Relaxed crystal structures

CaLa3AlSi5 (Amm2), relaxed in r2SCAN:
{"group": "Amm2", "cell": {"a": 4.051, "b": 4.525, "c": 25.543}, "sites": [["La", "2b", 0.5, 0, 0.5703], ["La", "2a", 0, 0, 0.7107], ["La", "2a", 0, 0, 0.4327], ["Ca", "2b", 0.5, 0, 0.305], ["Si", "2a", 0, 0, 0.026], ["Al", "2a", 0, 0, 0.1221], ["Si", "2b", 0.5, 0, 0.177], ["Si", "2b", 0.5, 0, 0.9795], ["Si", "2b", 0.5, 0, 0.8863], ["Si", "2a", 0, 0, 0.8323]]}

CaLa3AlSi5 (Amm2), relaxed in r2SCAN:
{"group": "Amm2", "cell": {"a": 4.454, "b": 4.079, "c": 25.481}, "sites": [["La", "2a", 0, 0, 0.0717], ["La", "2a", 0, 0, 0.7032], ["La", "2b", 0.5, 0, 0.9221], ["Ca", "2b", 0.5, 0, 0.2975], ["Si", "2a", 0, 0, 0.8252], ["Si", "2a", 0, 0, 0.3807], ["Si", "2a", 0, 0, 0.4741], ["Al", "2b", 0.5, 0, 0.5195], ["Si", "2b", 0.5, 0, 0.6159], ["Si", "2b", 0.5, 0, 0.1702]]}

Ca2La3Al2Si8 (Immm), relaxed in PBE:
{"group": "Immm", "cell": {"a": 4.328, "b": 4.108, "c": 38.351}, "sites": [["La", "2c", 0.5, 0.5, 0], ["La", "4i", 0, 0, 0.1349], ["Ca", "4j", 0.5, 0, 0.7193], ["Al", "4j", 0.5, 0, 0.567], ["Si", "4i", 0, 0, 0.0308], ["Si", "4i", 0, 0, 0.6021], ["Si", "4i", 0, 0, 0.6635], ["Si", "4j", 0.5, 0, 0.199]]}

Ca4IrAl3Si2 (Amm2), relaxed in r2SCAN:
{"group": "Amm2", "cell": {"a": 4.431, "b": 4.096, "c": 25.731}, "sites": [["Ca", "2a", 0, 0, 0.0725], ["Ca", "2a", 0, 0, 0.7122], ["Ca", "2b", 0.5, 0, 0.9348], ["Ca", "2b", 0.5, 0, 0.3029], ["Si", "2a", 0, 0, 0.8342], ["Al", "2a", 0, 0, 0.3905], ["Ir", "2a", 0, 0, 0.4845], ["Al", "2b", 0.5, 0, 0.5246], ["Al", "2b", 0.5, 0, 0.6265], ["Si", "2b", 0.5, 0, 0.1802]]}
